Relaxed surfaces of Ta2C3W (P63mc)

Miller indices refer to the conventional cell with roughly a = 3.0 Å, c = 16.1 Å. A slab's termination, or an adsorbate's site, needn't be the most stable one. Unless it was free, the lattice is the bulk crystal's, which may come from another functional.

A (10-10) slab (24 C, 16 Ta and 8 W atoms), relaxed in r2SCAN:
48
Lattice="3.0547 0 0 0 16.1743 0 0 0 26.3634" pbc="T T F"
Ta 1.527 10.694 7.654
W 1.527 13.569 7.69
C 0 9.311 8.213
C 0 14.877 8.242
C 0 12.18 8.441
Ta 1.527 16.097 9.227
Ta 1.527 8.158 9.265
C 0 1.284 9.937
C 0 6.807 10.068
Ta 0 10.73 10.124
W 0 13.559 10.125
C 0 4.15 10.457
Ta 1.527 2.665 10.888
C 1.527 14.896 10.929
W 1.527 5.482 11.025
C 1.527 9.344 10.972
C 1.527 12.205 11.011
Ta 0 0.112 11.836
Ta 0 8.087 11.896
C 1.527 1.321 12.696
W 1.527 13.58 12.723
C 1.527 4.135 12.772
C 1.527 6.795 12.792
Ta 1.527 10.725 12.756
Ta 0 2.638 13.607
W 0 5.493 13.641
C 0 12.222 13.591
C 0 14.882 13.572
C 0 9.408 13.667
Ta 1.527 0 14.468
Ta 1.527 8.199 14.528
W 0 13.569 15.338
C 0 1.257 15.392
C 0 4.118 15.352
C 0 6.809 15.434
Ta 0 10.752 15.475
C 1.527 12.237 15.906
Ta 1.527 2.643 16.24
W 1.527 5.472 16.238
C 1.527 14.895 16.295
C 1.527 9.371 16.427
Ta 0 0.07 17.099
Ta 0 8.01 17.136
C 1.527 4.093 17.923
C 1.527 6.789 18.121
C 1.527 1.224 18.151
Ta 0 2.607 18.709
W 0 5.482 18.673

A (10-11) slab (24 C, 16 Ta and 8 W atoms), relaxed in r2SCAN with the first 21 atoms held:
48
Lattice="3.0547 0 0 1.5273 16.3892 0 0 0 27.5185" pbc="T T F"
C 1.527 5.689 11.576
Ta 3.055 1.456 11.777
W 3.055 4.262 12.236
Ta 1.527 9.58 12.213
Ta 3.055 15.154 12.231
W 1.527 12.385 12.671
C 3.055 8.118 12.867
C 3.055 10.919 13.325
C 1.527 16.242 13.302
Ta 1.527 6.745 13.536
C 3.055 2.653 13.76
C 3.055 13.528 13.752
C 3.055 5.262 14.187
Ta 1.527 1.029 14.388
W 1.527 3.835 14.847
Ta 3.055 9.153 14.823
Ta 1.527 14.727 14.841
W 3.055 11.958 15.282
C 1.527 7.691 15.478
C 1.527 10.492 15.936
C 3.055 15.815 15.913
W 1.527 13.02 7.784
C 3.055 11.604 8.286
C 3.055 14.299 8.462
Ta 1.527 15.387 9.611
Ta 3.055 9.969 9.693
C 1.527 8.486 10.114
W 3.055 12.75 10.126
C 1.527 0.214 10.577
C 1.527 11.275 10.796
Ta 3.055 7.183 10.978
C 1.527 13.961 11.117
C 1.527 2.996 11.505
Ta 3.055 6.337 16.136
C 1.527 2.233 16.332
C 1.527 13.126 16.401
C 1.527 4.866 16.824
Ta 3.055 0.646 16.99
Ta 1.527 8.675 17.326
W 3.055 3.443 17.409
Ta 3.055 14.355 17.414
C 3.055 7.45 18.186
C 1.527 15.335 18.644
Ta 1.527 5.873 18.659
C 3.055 1.827 18.889
Ta 1.527 0.231 19.412
C 3.055 4.513 19.461
W 1.527 3.124 19.799

A (10-12) slab (30 C, 20 Ta and 10 W atoms), relaxed in r2SCAN with the first 20 atoms held:
60
Lattice="3.0547 0 0 0 17.0177 0 0 0 27.4436" pbc="T T F"
C 0 3.697 11.641
C 0 9.419 11.657
W 1.527 2.185 12.074
C 0 11.932 12.479
C 1.527 14.683 12.451
Ta 0 7.444 12.866
C 1.527 0.362 13.333
C 1.527 5.9 13.289
Ta 0 4.44 13.739
Ta 1.527 12.949 13.739
Ta 0 15.679 13.704
W 0 10.146 13.75
C 1.527 2.874 14.155
C 1.527 8.597 14.171
W 0 1.363 14.588
C 1.527 11.109 14.993
C 0 13.86 14.965
Ta 1.527 6.622 15.381
C 0 5.077 15.803
C 0 16.557 15.847
C 0 13.311 7.598
Ta 0 9.014 7.974
C 1.527 7.521 8.103
Ta 1.527 14.437 8.551
C 1.527 1.807 8.659
Ta 0 6.089 8.736
Ta 0 0.354 8.765
W 0 11.851 8.872
C 1.527 4.545 9.078
C 1.527 10.227 9.086
W 0 3.008 9.594
C 0 15.48 9.838
C 1.527 12.786 9.988
Ta 1.527 8.305 10.335
C 0 6.712 10.717
C 0 1.134 10.842
Ta 1.527 5.221 11.21
Ta 0 13.815 11.187
Ta 1.527 16.47 11.183
W 1.527 10.975 11.287
Ta 1.527 3.653 16.249
W 1.527 9.369 16.225
Ta 1.527 14.858 16.195
Ta 0 12.056 16.306
C 0 7.817 16.621
C 0 2.057 16.713
W 1.527 0.53 17.095
C 1.527 13.003 17.52
C 0 10.317 17.568
Ta 0 5.768 17.948
C 1.527 4.209 18.426
C 1.527 15.719 18.356
W 0 8.494 18.586
Ta 0 2.699 18.693
Ta 0 13.991 18.683
C 1.527 7.157 18.816
Ta 1.527 11.387 18.959
C 1.527 1.241 19.265
W 0 16.849 19.432
C 0 12.381 19.913

A (20-21) slab (48 C, 32 Ta and 16 W atoms), relaxed in r2SCAN with the first 44 atoms held:
96
Lattice="3.0547 0 0 1.5273 32.4566 0 0 0 28.3027" pbc="T T F"
C 1.527 0.786 11.723
C 1.527 25.11 11.943
C 1.527 3.614 11.955
Ta 3.055 15.735 12.061
C 1.527 6.249 12.17
C 1.527 27.938 12.174
C 1.527 30.573 12.39
Ta 1.527 10.178 12.491
Ta 3.055 2.046 12.711
W 1.527 13.011 12.723
Ta 3.055 23.795 12.72
W 3.055 4.879 12.943
C 1.527 16.906 13.042
C 3.055 8.774 13.261
C 1.527 19.734 13.273
Ta 3.055 31.856 13.38
C 3.055 11.602 13.493
C 1.527 22.369 13.488
C 3.055 14.237 13.708
Ta 1.527 26.298 13.81
Ta 1.527 7.459 14.039
Ta 3.055 18.166 14.03
W 1.527 29.132 14.042
W 3.055 21 14.261
C 3.055 0.57 14.36
C 3.055 3.398 14.591
C 3.055 24.894 14.58
Ta 1.527 15.519 14.698
C 3.055 6.033 14.807
C 3.055 27.723 14.811
C 3.055 30.357 15.026
Ta 3.055 9.962 15.128
Ta 1.527 1.83 15.348
W 3.055 12.796 15.36
Ta 1.527 23.58 15.357
W 1.527 4.664 15.58
C 3.055 16.69 15.678
C 1.527 8.558 15.898
C 3.055 19.519 15.91
Ta 1.527 31.64 16.016
C 1.527 11.387 16.129
C 3.055 22.153 16.125
C 1.527 14.021 16.345
Ta 3.055 26.083 16.446
W 1.527 13.238 7.798
C 3.055 11.871 8.417
C 3.055 14.569 8.369
Ta 1.527 26.722 8.726
W 1.527 29.603 9.024
C 3.055 25.296 9.172
Ta 1.527 15.748 9.423
C 3.055 28.14 9.627
C 3.055 30.857 9.697
Ta 3.055 10.357 9.951
Ta 1.527 24.053 10.126
W 3.055 13.166 10.157
C 3.055 17.048 10.268
C 1.527 8.916 10.489
C 3.055 22.627 10.798
Ta 1.527 31.961 10.813
C 1.527 11.753 10.944
C 1.527 14.455 11.046
C 3.055 19.907 10.985
Ta 3.055 26.544 11.184
Ta 1.527 18.388 11.324
W 3.055 29.355 11.439
Ta 3.055 7.68 11.456
W 1.527 21.207 11.644
Ta 3.055 7.26 16.66
Ta 1.527 17.969 16.66
W 3.055 28.912 16.655
W 1.527 20.784 16.866
C 1.527 0.331 17.039
C 1.527 27.527 17.067
C 1.527 3.183 17.193
Ta 3.055 15.327 17.277
C 1.527 24.634 17.311
C 1.527 5.85 17.468
Ta 1.527 9.69 17.661
C 1.527 30.176 17.734
Ta 3.055 23.233 17.93
Ta 3.055 1.655 17.98
W 3.055 4.478 18.167
C 1.527 16.388 18.432
C 1.527 19.278 18.456
C 3.055 8.536 18.616
Ta 3.055 31.467 18.642
C 1.527 21.954 18.84
Ta 3.055 17.721 19.105
Ta 1.527 7.004 19.215
W 3.055 20.609 19.298
C 3.055 0.102 19.774
C 3.055 2.99 19.774
C 3.055 5.715 20.125
Ta 1.527 1.449 20.433
W 1.527 4.36 20.575
